Relaxed structures: Pnnm OsP2(010) on P63/mmc MoTe2(0001)

2 cells of OsP2(010) on 3 of MoTe2(0001), with [101] along [1-100]; the film is strained by +4.8% and +4.5% in the plane and −0.9% along its normal. The learned potential PET-MAD placed the film on the substrate, for up to three pairs of terminations. DFT then relaxed up to 6 Å on each side of the interface, with the rest of the substrate held and the rest of the film rigid, and the same atoms of each slab alone.

The interface (12 Mo, 16 Os, 32 P and 24 Te atoms), relaxed in r2SCAN+rVV10:
84
Lattice="0 6.1415 0 -5.3187 -3.0708 0 0 0 64" pbc="T T F"
Te -3.551 -2.047 7.677
Te -1.778 1.024 7.677
Te -0.005 4.094 7.677
Mo -1.78 -1.023 9.466
Mo -3.553 2.048 9.466
Mo -0.007 2.048 9.466
Te -3.552 -2.047 11.26
Te -1.779 1.024 11.26
Te -0.006 4.094 11.26
Te -1.773 -1.024 14.738
Te -3.546 2.047 14.738
Te 0 2.047 14.738
Mo -3.546 -2.047 16.533
Mo -1.773 1.024 16.533
Mo 0 4.094 16.533
Te -1.773 -1.024 18.328
Te -3.546 2.047 18.328
Te 0 2.047 18.328
Te -3.546 -2.047 21.858
Te -1.773 1.024 21.858
Te 0 4.094 21.858
Mo -1.773 -1.024 23.653
Mo -3.546 2.047 23.653
Mo 0 2.047 23.653
Te -3.546 -2.047 25.448
Te -1.773 1.024 25.448
Te 0 4.094 25.448
Te -5.299 -1.028 28.812
Te -3.51 2.055 28.793
Te -1.755 5.118 29.026
Mo -5.109 0.95 30.653
Mo -1.759 1.212 30.673
Mo -3.702 3.979 30.677
Te -1.739 5.09 32.208
Te -5.316 -0.976 32.52
Te -3.514 2.022 32.609
P -3.044 -1.657 34.809
P -0.459 -0.155 34.774
Os -5.232 -1.023 35.453
Os -2.63 0.601 35.515
P -4.85 1.337 36.136
P -2.126 2.884 36.156
P -4.847 -1.684 37.596
P -2.201 -0.126 37.602
Os -5.313 2.161 38.313
Os -2.622 3.702 38.318
P -0.431 2.951 39.044
P -3.103 1.431 39.053
P -3.085 -1.658 40.493
P -0.426 -0.123 40.493
Os -5.298 -0.906 41.222
Os -2.639 0.63 41.222
P -4.848 1.394 41.949
P -2.189 2.93 41.949
P -4.848 -1.674 43.416
P -2.188 -0.138 43.416
Os -5.295 2.172 44.144
Os -2.636 3.707 44.144
P -3.086 1.414 44.872
P -0.426 2.949 44.872
P -3.085 -1.658 46.336
P -0.426 -0.123 46.336
Os -5.298 -0.906 47.065
Os -2.639 0.63 47.065
P -4.848 1.394 47.792
P -2.189 2.93 47.792
P -4.848 -1.674 49.259
P -2.188 -0.138 49.259
Os -5.295 2.172 49.987
Os -2.636 3.707 49.987
P -3.086 1.414 50.715
P -0.426 2.949 50.715
P -3.102 -1.626 52.174
P -0.443 -0.09 52.174
Os -5.3 -0.897 52.899
Os -2.64 0.639 52.899
P -4.853 1.417 53.618
P -2.194 2.952 53.618
P -4.815 -1.738 55.101
P -2.155 -0.203 55.101
Os -5.244 2.085 55.719
Os -2.585 3.621 55.719
P -3.104 1.441 56.379
P -0.445 2.977 56.379

The strained slab of Pnnm OsP2(010) alone (16 Os and 32 P atoms), relaxed in r2SCAN+rVV10:
48
Lattice="0 6.1415 0 -5.3187 -3.0708 0 0 0 34.56" pbc="T T F"
P -3.092 -1.604 6.359
P -0.432 -0.069 6.359
Os -5.235 -0.962 7.218
Os -2.575 0.574 7.218
P -4.827 1.402 7.778
P -2.168 2.938 7.778
P -4.831 -1.662 9.276
P -2.171 -0.126 9.276
Os -5.275 2.179 9.995
Os -2.616 3.714 9.995
P -3.077 1.441 10.72
P -0.418 2.976 10.72
P -3.061 -1.649 12.167
P -0.402 -0.114 12.167
Os -5.274 -0.897 12.896
Os -2.615 0.639 12.896
P -4.824 1.403 13.624
P -2.165 2.939 13.624
P -4.824 -1.665 15.09
P -2.164 -0.129 15.09
Os -5.271 2.181 15.818
Os -2.612 3.716 15.818
P -3.061 1.423 16.546
P -0.402 2.958 16.546
P -3.061 -1.649 18.011
P -0.402 -0.114 18.011
Os -5.274 -0.897 18.739
Os -2.615 0.639 18.739
P -4.824 1.403 19.467
P -2.165 2.939 19.467
P -4.824 -1.665 20.933
P -2.164 -0.129 20.933
Os -5.271 2.181 21.662
Os -2.612 3.716 21.662
P -3.061 1.423 22.39
P -0.402 2.958 22.39
P -3.078 -1.617 23.849
P -0.419 -0.082 23.849
Os -5.276 -0.887 24.573
Os -2.616 0.648 24.573
P -4.829 1.426 25.293
P -2.17 2.961 25.293
P -4.791 -1.729 26.775
P -2.131 -0.194 26.775
Os -5.22 2.094 27.393
Os -2.561 3.63 27.393
P -3.08 1.45 28.054
P -0.421 2.986 28.054
